Relaxed structures from a DFT study of Mn substituting for Al at the Σ5 (310)[001] symmetric tilt grain boundary in CsCl-type IrAl

They can include metastable forms and reference structures, such as a clean host or a free molecule. Learned potentials proposed many of the starting structures, and made any amorphous part.

A periodic cell (Al77Ir78Mn, net moment 4.6 μB), relaxed in r2SCAN with the first 24 atoms held:
156
Lattice="8.9808 0 0 0 9.4666 0 0 0 25.6128" pbc="T T T"
Al 1.497 4.186 0
Al 4.49 4.186 0
Al 7.484 4.186 0
Ir 0 9.082 0
Ir 2.994 9.082 0
Ir 5.987 9.082 0
Al 1.497 1.358 1.299
Al 4.49 1.358 1.299
Al 7.484 1.358 1.299
Ir 0 6.044 1.29
Ir 2.994 6.044 1.29
Ir 5.987 6.044 1.29
Al 1.497 7.976 1.957
Al 4.49 7.976 1.957
Al 7.484 7.976 1.957
Al 1.497 7.976 23.656
Al 4.49 7.976 23.656
Al 7.484 7.976 23.656
Al 1.497 1.358 24.313
Al 4.49 1.358 24.313
Al 7.484 1.358 24.313
Ir 0 6.044 24.323
Ir 2.994 6.044 24.323
Ir 5.987 6.044 24.323
Ir 0.001 3.262 2.092
Ir 2.995 3.262 2.092
Ir 5.989 3.261 2.091
Ir 0.001 0.394 3.081
Ir 2.994 0.393 3.081
Ir 5.988 0.394 3.081
Al 1.497 5.179 3.085
Al 4.491 5.179 3.086
Al 7.484 5.179 3.085
Al 1.498 2.36 3.996
Al 4.492 2.36 3.996
Al 7.485 2.36 3.996
Ir 0.001 7.091 4.049
Ir 2.994 7.091 4.05
Ir 5.988 7.091 4.05
Ir 0.001 4.243 4.992
Ir 2.994 4.242 4.992
Ir 5.988 4.242 4.992
Al 1.498 8.957 4.984
Al 4.491 8.957 4.984
Al 7.485 8.957 4.984
Ir 0.001 1.408 5.9
Ir 2.994 1.408 5.9
Ir 5.988 1.408 5.902
Al 1.498 6.158 5.917
Al 4.49 6.158 5.916
Al 7.486 6.158 5.916
Al 1.498 3.307 6.89
Al 4.49 3.305 6.889
Al 7.486 3.305 6.889
Ir 0.001 8.058 6.903
Ir 2.995 8.058 6.903
Ir 5.989 8.058 6.903
Al 1.498 0.509 7.823
Al 4.49 0.509 7.824
Al 7.487 0.509 7.824
Ir 0.001 5.219 7.806
Ir 2.995 5.219 7.806
Ir 5.989 5.221 7.807
Ir 0.003 2.375 8.754
Ir 2.993 2.375 8.754
Ir 5.989 2.374 8.755
Al 1.498 7.105 8.805
Al 4.497 7.107 8.804
Al 7.48 7.107 8.804
Al 1.498 4.286 9.737
Al 4.495 4.28 9.717
Al 7.483 4.28 9.717
Ir 0.003 9.072 9.728
Ir 2.994 9.073 9.728
Ir 5.989 9.073 9.727
Ir 3.017 6.2 10.672
Ir 5.988 6.201 10.711
Ir 8.96 6.2 10.672
Al 1.499 1.49 10.856
Al 4.489 1.489 10.851
Al 7.489 1.489 10.851
Ir 3.006 3.416 11.522
Ir 5.989 3.422 11.519
Ir 8.972 3.416 11.523
Al 1.499 8.078 11.509
Al 4.491 8.102 11.507
Al 7.488 8.102 11.507
Ir 0.003 0.375 12.806
Ir 2.997 0.375 12.806
Ir 5.99 0.388 12.806
Al 4.476 5.277 12.807
Al 7.503 5.277 12.807
Mn 1.499 5.371 12.807
Ir 3.006 3.419 14.092
Ir 5.989 3.427 14.096
Ir 8.971 3.419 14.092
Al 1.498 8.081 14.105
Al 4.49 8.105 14.108
Al 7.487 8.105 14.107
Al 1.499 1.492 14.755
Al 4.489 1.492 14.76
Al 7.489 1.491 14.76
Ir 3.016 6.204 14.942
Ir 5.988 6.205 14.904
Ir 8.96 6.204 14.942
Al 1.498 4.29 15.877
Al 4.494 4.284 15.897
Al 7.483 4.284 15.898
Ir 0.003 9.077 15.886
Ir 2.993 9.077 15.886
Ir 5.989 9.077 15.886
Al 1.498 7.107 16.809
Al 4.496 7.109 16.809
Al 7.48 7.11 16.809
Ir 0.003 2.377 16.86
Ir 2.993 2.377 16.86
Ir 5.989 2.377 16.858
Al 1.498 0.511 17.79
Al 4.489 0.511 17.79
Al 7.487 0.511 17.79
Ir 0.002 5.222 17.808
Ir 2.995 5.222 17.808
Ir 5.989 5.223 17.807
Al 1.498 3.31 18.724
Al 4.49 3.308 18.725
Al 7.486 3.308 18.725
Ir 0.001 8.06 18.711
Ir 2.994 8.06 18.711
Ir 5.988 8.06 18.71
Ir 0.001 1.409 19.713
Ir 2.994 1.409 19.713
Ir 5.988 1.409 19.711
Al 1.498 6.158 19.697
Al 4.49 6.159 19.697
Al 7.486 6.159 19.697
Ir 0 4.243 20.622
Ir 2.994 4.243 20.621
Ir 5.987 4.243 20.621
Al 1.497 8.958 20.628
Al 4.491 8.958 20.628
Al 7.485 8.958 20.628
Al 1.497 2.362 21.617
Al 4.491 2.361 21.617
Al 7.484 2.361 21.617
Ir 0 7.091 21.563
Ir 2.994 7.091 21.564
Ir 5.987 7.091 21.563
Ir 0 0.393 22.532
Ir 2.994 0.393 22.532
Ir 5.987 0.393 22.531
Al 1.497 5.179 22.528
Al 4.491 5.179 22.527
Al 7.484 5.179 22.527
Ir 0 3.261 23.521
Ir 2.994 3.261 23.521
Ir 5.988 3.261 23.522

A periodic cell (Al77Ir78Mn, net moment 4.6 μB), relaxed in r2SCAN with the first 24 atoms held:
156
Lattice="8.9808 0 0 0 9.4666 0 0 0 25.6128" pbc="T T T"
Al 1.497 4.186 0
Al 4.49 4.186 0
Al 7.484 4.186 0
Ir 0 9.082 0
Ir 2.994 9.082 0
Ir 5.987 9.082 0
Al 1.497 1.358 1.299
Al 4.49 1.358 1.299
Al 7.484 1.358 1.299
Ir 0 6.044 1.29
Ir 2.994 6.044 1.29
Ir 5.987 6.044 1.29
Al 1.497 7.976 1.957
Al 4.49 7.976 1.957
Al 7.484 7.976 1.957
Al 1.497 7.976 23.656
Al 4.49 7.976 23.656
Al 7.484 7.976 23.656
Al 1.497 1.358 24.313
Al 4.49 1.358 24.313
Al 7.484 1.358 24.313
Ir 0 6.044 24.323
Ir 2.994 6.044 24.323
Ir 5.987 6.044 24.323
Ir 0.001 3.26 2.093
Ir 2.994 3.26 2.093
Ir 5.988 3.26 2.092
Ir 0 0.391 3.08
Ir 2.994 0.391 3.081
Ir 5.987 0.391 3.082
Al 1.497 5.177 3.085
Al 4.491 5.176 3.086
Al 7.484 5.176 3.085
Al 1.498 2.355 3.997
Al 4.492 2.355 3.998
Al 7.484 2.355 3.997
Ir 0 7.085 4.048
Ir 2.994 7.085 4.048
Ir 5.987 7.086 4.05
Ir 0 4.236 4.992
Ir 2.994 4.236 4.992
Ir 5.988 4.236 4.993
Al 1.497 8.949 4.985
Al 4.49 8.95 4.987
Al 7.485 8.95 4.987
Ir 0 1.401 5.9
Ir 2.994 1.401 5.9
Ir 5.988 1.4 5.905
Al 1.497 6.151 5.918
Al 4.49 6.152 5.917
Al 7.486 6.152 5.917
Al 1.498 3.299 6.889
Al 4.49 3.298 6.891
Al 7.486 3.298 6.891
Ir 0.003 8.044 6.898
Ir 2.993 8.044 6.898
Ir 5.988 8.047 6.905
Al 1.498 0.497 7.818
Al 4.489 0.494 7.828
Al 7.488 0.494 7.827
Ir 0.001 5.212 7.808
Ir 2.995 5.213 7.808
Ir 5.988 5.212 7.81
Ir 0.002 2.364 8.752
Ir 2.994 2.364 8.752
Ir 5.988 2.363 8.755
Al 1.498 7.097 8.836
Al 4.491 7.096 8.813
Al 7.485 7.095 8.813
Al 1.498 4.264 9.721
Al 4.495 4.271 9.72
Al 7.482 4.271 9.72
Ir 0.001 9.057 9.705
Ir 2.995 9.057 9.705
Ir 5.988 9.057 9.734
Ir 3.014 6.155 10.699
Ir 5.988 6.195 10.719
Ir 8.963 6.156 10.699
Al 4.489 1.47 10.84
Al 7.489 1.47 10.84
Al 1.498 1.446 10.857
Ir 0 3.392 11.516
Ir 2.996 3.392 11.516
Ir 5.988 3.407 11.518
Al 4.462 8.112 11.505
Al 7.516 8.112 11.505
Mn 1.498 8.056 11.628
Ir 5.989 0.403 12.807
Al 1.499 5.277 12.784
Al 4.487 5.279 12.794
Al 7.491 5.278 12.794
Ir 3.011 0.476 12.852
Ir 8.968 0.476 12.853
Ir 2.997 3.439 14.094
Ir 5.988 3.442 14.094
Ir 8.979 3.439 14.094
Al 4.488 8.139 14.1
Al 7.488 8.139 14.1
Al 1.498 8.161 14.117
Al 1.498 1.514 14.78
Al 4.498 1.509 14.772
Al 7.479 1.509 14.772
Ir 0.002 6.226 14.887
Ir 2.993 6.226 14.888
Ir 5.988 6.226 14.888
Al 1.498 4.309 15.885
Al 4.49 4.311 15.888
Al 7.486 4.311 15.888
Ir 2.998 9.087 15.9
Ir 5.988 9.088 15.89
Ir 8.979 9.087 15.9
Al 1.498 7.119 16.797
Al 4.491 7.117 16.796
Al 7.485 7.117 16.796
Ir 0 2.394 16.859
Ir 2.995 2.394 16.859
Ir 5.988 2.394 16.856
Al 1.498 0.525 17.795
Al 4.493 0.525 17.794
Al 7.483 0.525 17.794
Ir 0.002 5.237 17.799
Ir 2.994 5.237 17.799
Ir 5.988 5.237 17.798
Al 1.497 3.322 18.723
Al 4.491 3.322 18.724
Al 7.484 3.322 18.724
Ir 0 8.068 18.708
Ir 2.994 8.069 18.709
Ir 5.988 8.069 18.707
Ir 0 1.42 19.711
Ir 2.994 1.42 19.711
Ir 5.988 1.42 19.71
Al 1.497 6.169 19.695
Al 4.491 6.169 19.694
Al 7.485 6.169 19.694
Ir 0 4.252 20.618
Ir 2.993 4.252 20.618
Ir 5.987 4.252 20.618
Al 1.497 8.964 20.626
Al 4.491 8.965 20.626
Al 7.484 8.965 20.626
Al 1.497 2.367 21.617
Al 4.491 2.367 21.617
Al 7.484 2.367 21.617
Ir 0 7.097 21.562
Ir 2.994 7.097 21.562
Ir 5.987 7.096 21.562
Ir 0 0.397 22.53
Ir 2.994 0.397 22.53
Ir 5.987 0.397 22.53
Al 1.497 5.183 22.526
Al 4.491 5.183 22.526
Al 7.484 5.183 22.526
Ir 0.001 3.263 23.522
Ir 2.994 3.263 23.521
Ir 5.988 3.263 23.521

A periodic cell (Al77Ir78Mn, net moment 4.5 μB), relaxed in r2SCAN with the first 24 atoms held:
156
Lattice="8.9808 0 0 0 9.4666 0 0 0 25.6128" pbc="T T T"
Al 1.497 4.186 0
Al 4.49 4.186 0
Al 7.484 4.186 0
Ir 0 9.082 0
Ir 2.994 9.082 0
Ir 5.987 9.082 0
Al 1.497 1.358 1.299
Al 4.49 1.358 1.299
Al 7.484 1.358 1.299
Ir 0 6.044 1.29
Ir 2.994 6.044 1.29
Ir 5.987 6.044 1.29
Al 1.497 7.976 1.957
Al 4.49 7.976 1.957
Al 7.484 7.976 1.957
Al 1.497 7.976 23.656
Al 4.49 7.976 23.656
Al 7.484 7.976 23.656
Al 1.497 1.358 24.313
Al 4.49 1.358 24.313
Al 7.484 1.358 24.313
Ir 0 6.044 24.323
Ir 2.994 6.044 24.323
Ir 5.987 6.044 24.323
Ir 0.001 3.264 2.091
Ir 2.995 3.264 2.091
Ir 5.988 3.264 2.092
Ir 0.001 0.397 3.079
Ir 2.994 0.397 3.079
Ir 5.987 0.397 3.08
Al 1.497 5.182 3.087
Al 4.491 5.182 3.087
Al 7.484 5.182 3.087
Al 1.498 2.366 3.996
Al 4.491 2.366 3.996
Al 7.485 2.366 3.996
Ir 0 7.096 4.045
Ir 2.994 7.096 4.045
Ir 5.987 7.096 4.048
Ir 0.001 4.249 4.994
Ir 2.994 4.249 4.994
Ir 5.988 4.25 4.996
Al 1.497 8.963 4.985
Al 4.491 8.963 4.984
Al 7.485 8.963 4.984
Ir 0.001 1.416 5.898
Ir 2.993 1.416 5.898
Ir 5.988 1.418 5.899
Al 1.497 6.168 5.915
Al 4.49 6.168 5.916
Al 7.486 6.168 5.916
Al 1.498 3.316 6.895
Al 4.491 3.315 6.895
Al 7.485 3.315 6.895
Ir 0 8.065 6.892
Ir 2.995 8.065 6.892
Ir 5.988 8.067 6.9
Al 1.498 0.528 7.831
Al 4.494 0.522 7.819
Al 7.483 0.522 7.819
Ir 0 5.238 7.809
Ir 2.995 5.238 7.809
Ir 5.988 5.238 7.811
Ir 3.004 2.395 8.754
Ir 5.988 2.387 8.76
Ir 8.972 2.395 8.755
Al 1.498 7.117 8.807
Al 4.492 7.12 8.811
Al 7.484 7.12 8.811
Al 1.498 4.294 9.718
Al 4.497 4.305 9.72
Al 7.48 4.305 9.72
Ir 3.008 9.068 9.696
Ir 5.988 9.087 9.726
Ir 8.968 9.068 9.696
Ir 0 6.226 10.715
Ir 2.994 6.226 10.715
Ir 5.988 6.218 10.723
Mn 1.498 1.481 10.885
Al 4.465 1.495 10.865
Al 7.511 1.495 10.865
Ir 5.988 3.422 11.515
Ir 3.003 3.476 11.526
Ir 8.974 3.475 11.526
Al 4.486 8.133 11.507
Al 7.492 8.133 11.508
Al 1.498 8.151 11.495
Ir 5.989 0.4 12.829
Al 1.499 5.291 12.808
Al 4.498 5.277 12.806
Al 7.48 5.277 12.806
Ir 3.004 0.365 12.883
Ir 8.974 0.364 12.883
Ir 0.002 3.412 14.097
Ir 2.993 3.412 14.098
Ir 5.988 3.411 14.099
Al 1.498 8.086 14.11
Al 4.495 8.096 14.11
Al 7.481 8.096 14.11
Al 1.498 1.482 14.778
Al 4.492 1.484 14.779
Al 7.485 1.484 14.778
Ir 2.995 6.189 14.905
Ir 5.987 6.194 14.901
Ir 8.98 6.189 14.905
Al 1.497 4.277 15.894
Al 4.491 4.276 15.893
Al 7.485 4.276 15.893
Ir 0 9.057 15.898
Ir 2.995 9.058 15.898
Ir 5.988 9.061 15.896
Al 1.497 7.095 16.806
Al 4.491 7.095 16.806
Al 7.485 7.095 16.806
Ir 0.001 2.367 16.863
Ir 2.994 2.367 16.863
Ir 5.988 2.367 16.862
Al 1.497 0.5 17.794
Al 4.49 0.501 17.795
Al 7.485 0.501 17.795
Ir 0.001 5.214 17.805
Ir 2.995 5.214 17.805
Ir 5.988 5.215 17.803
Al 1.497 3.302 18.728
Al 4.491 3.302 18.727
Al 7.484 3.302 18.727
Ir 0 8.051 18.711
Ir 2.994 8.051 18.711
Ir 5.987 8.05 18.711
Ir 0 1.403 19.713
Ir 2.994 1.403 19.713
Ir 5.987 1.403 19.713
Al 1.497 6.153 19.698
Al 4.491 6.152 19.697
Al 7.484 6.152 19.697
Ir 0 4.239 20.621
Ir 2.993 4.239 20.621
Ir 5.987 4.239 20.621
Al 1.497 8.952 20.629
Al 4.49 8.952 20.629
Al 7.484 8.952 20.629
Al 1.497 2.357 21.618
Al 4.491 2.357 21.618
Al 7.484 2.357 21.618
Ir 0 7.087 21.563
Ir 2.994 7.087 21.563
Ir 5.987 7.086 21.563
Ir 0 0.39 22.532
Ir 2.994 0.39 22.531
Ir 5.987 0.39 22.531
Al 1.497 5.177 22.529
Al 4.491 5.177 22.529
Al 7.484 5.177 22.529
Ir 0 3.26 23.521
Ir 2.994 3.26 23.521
Ir 5.987 3.26 23.521

A periodic cell (Al77Ir78Mn, net moment 4.2 μB), relaxed in r2SCAN with the first 24 atoms held:
156
Lattice="8.9808 0 0 0 9.4666 0 0 0 25.6128" pbc="T T T"
Al 1.497 4.186 0
Al 4.49 4.186 0
Al 7.484 4.186 0
Ir 0 9.082 0
Ir 2.994 9.082 0
Ir 5.987 9.082 0
Al 1.497 1.358 1.299
Al 4.49 1.358 1.299
Al 7.484 1.358 1.299
Ir 0 6.044 1.29
Ir 2.994 6.044 1.29
Ir 5.987 6.044 1.29
Al 1.497 7.976 1.957
Al 4.49 7.976 1.957
Al 7.484 7.976 1.957
Al 1.497 7.976 23.656
Al 4.49 7.976 23.656
Al 7.484 7.976 23.656
Al 1.497 1.358 24.313
Al 4.49 1.358 24.313
Al 7.484 1.358 24.313
Ir 0 6.044 24.323
Ir 2.994 6.044 24.323
Ir 5.987 6.044 24.323
Ir 0.001 3.263 2.09
Ir 2.995 3.263 2.09
Ir 5.988 3.262 2.091
Ir 0.001 0.394 3.079
Ir 2.994 0.394 3.079
Ir 5.988 0.394 3.08
Al 1.497 5.179 3.085
Al 4.491 5.179 3.086
Al 7.484 5.179 3.086
Al 1.498 2.361 3.996
Al 4.49 2.36 3.995
Al 7.486 2.36 3.995
Ir 0.001 7.091 4.047
Ir 2.994 7.091 4.047
Ir 5.987 7.091 4.049
Ir 0.001 4.241 4.986
Ir 2.994 4.241 4.986
Ir 5.988 4.242 4.991
Al 1.497 8.957 4.985
Al 4.49 8.957 4.986
Al 7.486 8.957 4.986
Ir 0.002 1.409 5.897
Ir 2.993 1.409 5.897
Ir 5.988 1.409 5.898
Al 1.498 6.159 5.913
Al 4.492 6.159 5.914
Al 7.483 6.159 5.914
Al 1.498 3.311 6.905
Al 4.491 3.305 6.889
Al 7.485 3.305 6.889
Ir 0.002 8.059 6.901
Ir 2.994 8.059 6.901
Ir 5.988 8.057 6.904
Al 1.498 0.506 7.819
Al 4.492 0.508 7.818
Al 7.485 0.508 7.818
Ir 3.008 5.229 7.789
Ir 5.988 5.222 7.811
Ir 8.968 5.229 7.789
Ir 3.006 2.357 8.755
Ir 5.988 2.374 8.755
Ir 8.97 2.357 8.755
Al 1.498 7.08 8.821
Al 4.488 7.1 8.812
Al 7.488 7.1 8.812
Mn 1.497 4.303 9.722
Al 4.477 4.286 9.719
Al 7.499 4.286 9.719
Ir 0.002 9.063 9.722
Ir 2.995 9.063 9.722
Ir 5.989 9.068 9.722
Ir 3.011 6.212 10.747
Ir 5.988 6.199 10.71
Ir 8.966 6.212 10.745
Al 1.498 1.498 10.834
Al 4.494 1.485 10.844
Al 7.483 1.485 10.844
Ir 3.005 3.409 11.535
Ir 5.988 3.419 11.515
Ir 8.971 3.409 11.536
Al 1.498 8.118 11.508
Al 4.495 8.114 11.508
Al 7.483 8.113 11.508
Ir 0.003 0.394 12.809
Ir 2.997 0.394 12.809
Ir 5.99 0.385 12.808
Al 1.499 5.274 12.801
Al 4.495 5.275 12.809
Al 7.484 5.275 12.809
Ir -0.001 3.422 14.103
Ir 2.997 3.422 14.103
Ir 5.989 3.423 14.098
Al 1.498 8.114 14.107
Al 4.489 8.113 14.108
Al 7.489 8.113 14.108
Al 1.499 1.491 14.765
Al 4.493 1.49 14.765
Al 7.485 1.49 14.765
Ir 0.002 6.208 14.903
Ir 2.994 6.207 14.903
Ir 5.988 6.208 14.897
Al 1.498 4.292 15.898
Al 4.493 4.29 15.895
Al 7.484 4.29 15.895
Ir 0.002 9.076 15.893
Ir 2.995 9.076 15.893
Ir 5.989 9.075 15.891
Al 1.498 7.106 16.805
Al 4.491 7.106 16.803
Al 7.486 7.106 16.803
Ir 0.002 2.378 16.861
Ir 2.994 2.378 16.861
Ir 5.989 2.378 16.859
Al 1.498 0.511 17.795
Al 4.492 0.511 17.794
Al 7.485 0.511 17.794
Ir 0.001 5.224 17.805
Ir 2.995 5.224 17.804
Ir 5.989 5.225 17.802
Al 1.498 3.309 18.727
Al 4.491 3.309 18.726
Al 7.485 3.309 18.726
Ir 0.001 8.058 18.711
Ir 2.994 8.058 18.711
Ir 5.988 8.058 18.711
Ir 0 1.409 19.713
Ir 2.994 1.41 19.713
Ir 5.988 1.41 19.712
Al 1.498 6.159 19.698
Al 4.491 6.159 19.697
Al 7.485 6.159 19.698
Ir 0 4.244 20.621
Ir 2.994 4.244 20.621
Ir 5.987 4.244 20.62
Al 1.497 8.957 20.628
Al 4.491 8.957 20.628
Al 7.484 8.957 20.628
Al 1.497 2.361 21.618
Al 4.491 2.361 21.618
Al 7.484 2.361 21.618
Ir 0 7.09 21.564
Ir 2.994 7.09 21.563
Ir 5.987 7.09 21.563
Ir 0 0.393 22.532
Ir 2.994 0.392 22.532
Ir 5.987 0.393 22.531
Al 1.497 5.179 22.528
Al 4.491 5.179 22.528
Al 7.484 5.179 22.528
Ir 0.001 3.261 23.521
Ir 2.994 3.261 23.521
Ir 5.988 3.261 23.521

A slab (Al77Ir78Mn, net moment 4 μB), relaxed in r2SCAN with the first 24 atoms held:
156
Lattice="8.9808 0 0 0 9.4666 0 0 0 38.58" pbc="T T F"
Al 1.499 7.913 16.852
Al 4.492 7.913 16.852
Al 7.486 7.913 16.852
Al 1.499 1.309 17.515
Al 4.492 1.309 17.515
Al 7.486 1.309 17.515
Ir 0.002 5.98 17.542
Ir 2.995 5.98 17.542
Ir 5.989 5.98 17.542
Al 1.499 4.112 18.808
Al 4.492 4.112 18.808
Al 7.486 4.112 18.808
Ir 0.002 9.014 18.815
Ir 2.995 9.014 18.815
Ir 5.989 9.014 18.815
Al 1.499 1.297 20.113
Al 4.492 1.297 20.113
Al 7.486 1.297 20.113
Ir 0.002 5.979 20.097
Ir 2.995 5.979 20.097
Ir 5.989 5.979 20.097
Al 1.499 7.908 20.777
Al 4.492 7.908 20.777
Al 7.486 7.908 20.777
Al 1.501 5.066 6.49
Al 4.495 5.066 6.49
Al 7.488 5.066 6.49
Ir 0.006 3.241 7.345
Ir 2.999 3.241 7.345
Ir 5.993 3.241 7.345
Al 1.501 1.297 8.037
Al 4.494 1.297 8.037
Al 7.488 1.297 8.037
Ir 0.004 6.147 8.191
Ir 2.997 6.147 8.191
Ir 5.991 6.147 8.191
Al 1.501 4.261 9.11
Al 4.494 4.261 9.11
Al 7.488 4.261 9.11
Ir 0.002 8.995 9.114
Ir 2.995 8.995 9.114
Ir 5.989 8.995 9.114
Al 1.5 7.113 9.977
Al 4.493 7.113 9.977
Al 7.487 7.113 9.977
Ir 0.004 2.337 10.098
Ir 2.997 2.337 10.098
Ir 5.991 2.337 10.098
Al 1.5 0.414 10.931
Al 4.493 0.414 10.931
Al 7.487 0.414 10.931
Ir 0.003 5.187 11.027
Ir 2.997 5.187 11.027
Ir 5.991 5.187 11.027
Al 1.5 3.264 11.929
Al 4.493 3.264 11.929
Al 7.487 3.264 11.929
Ir 0.003 7.99 11.964
Ir 2.996 7.99 11.964
Ir 5.99 7.99 11.964
Ir 0.003 1.347 12.907
Ir 2.996 1.347 12.907
Ir 5.99 1.347 12.907
Al 1.5 6.108 12.904
Al 4.493 6.108 12.904
Al 7.487 6.108 12.904
Ir 0.003 4.191 13.833
Ir 2.996 4.191 13.833
Ir 5.99 4.191 13.833
Al 1.499 8.907 13.83
Al 4.493 8.907 13.83
Al 7.486 8.907 13.83
Al 1.499 2.3 14.8
Al 4.493 2.3 14.8
Al 7.486 2.3 14.8
Ir 0.002 7.036 14.795
Ir 2.996 7.036 14.795
Ir 5.989 7.036 14.795
Ir 0.002 0.339 15.744
Ir 2.996 0.339 15.743
Ir 5.989 0.339 15.743
Al 1.499 5.124 15.733
Al 4.493 5.124 15.733
Al 7.486 5.124 15.733
Ir 0.003 3.208 16.715
Ir 2.996 3.208 16.715
Ir 5.99 3.208 16.715
Ir 0.002 3.203 20.903
Ir 2.995 3.203 20.903
Ir 5.989 3.203 20.904
Ir 0.002 0.331 21.889
Ir 2.995 0.331 21.889
Ir 5.989 0.331 21.89
Al 1.499 5.122 21.896
Al 4.492 5.122 21.896
Al 7.486 5.121 21.896
Al 1.499 2.296 22.81
Al 4.492 2.296 22.81
Al 7.487 2.296 22.81
Ir 0.002 7.031 22.852
Ir 2.995 7.031 22.853
Ir 5.989 7.031 22.853
Ir 0.002 4.184 23.788
Ir 2.995 4.184 23.789
Ir 5.989 4.184 23.789
Al 1.499 8.891 23.81
Al 4.492 8.89 23.808
Al 7.487 8.89 23.808
Ir 0.002 1.345 24.706
Ir 2.996 1.345 24.706
Ir 5.989 1.346 24.707
Al 1.499 6.101 24.735
Al 4.492 6.101 24.734
Al 7.487 6.101 24.734
Al 1.499 3.261 25.681
Al 4.494 3.262 25.68
Al 7.485 3.262 25.68
Ir 0.003 7.984 25.703
Ir 2.995 7.983 25.704
Ir 5.989 7.983 25.703
Ir 0.003 5.156 26.605
Ir 2.996 5.156 26.605
Ir 5.99 5.154 26.603
Al 1.499 0.427 26.67
Al 4.493 0.421 26.654
Al 7.487 0.421 26.653
Ir 3.004 2.348 27.526
Ir 5.99 2.342 27.535
Ir 8.976 2.347 27.526
Al 1.5 7.037 27.667
Al 4.493 7.04 27.664
Al 7.487 7.04 27.664
Ir 3.003 8.957 28.501
Ir 5.99 8.964 28.497
Ir 8.977 8.958 28.502
Al 1.499 4.265 28.595
Al 4.495 4.281 28.583
Al 7.484 4.282 28.583
Mn 1.5 1.421 29.482
Al 4.486 1.422 29.467
Al 7.493 1.421 29.467
Ir 3 6.15 29.482
Ir 5.989 6.157 29.475
Ir 8.979 6.151 29.482
Ir 3.015 3.328 30.383
Ir 5.99 3.312 30.367
Ir 8.965 3.327 30.383
Al 1.5 7.945 30.532
Al 4.5 7.913 30.566
Al 7.48 7.913 30.566
Ir 5.99 0.407 31.244
Ir 3.027 0.403 31.255
Ir 8.954 0.403 31.255
Al 1.499 2.229 32.066
Al 4.507 2.241 32.091
Al 7.473 2.241 32.091
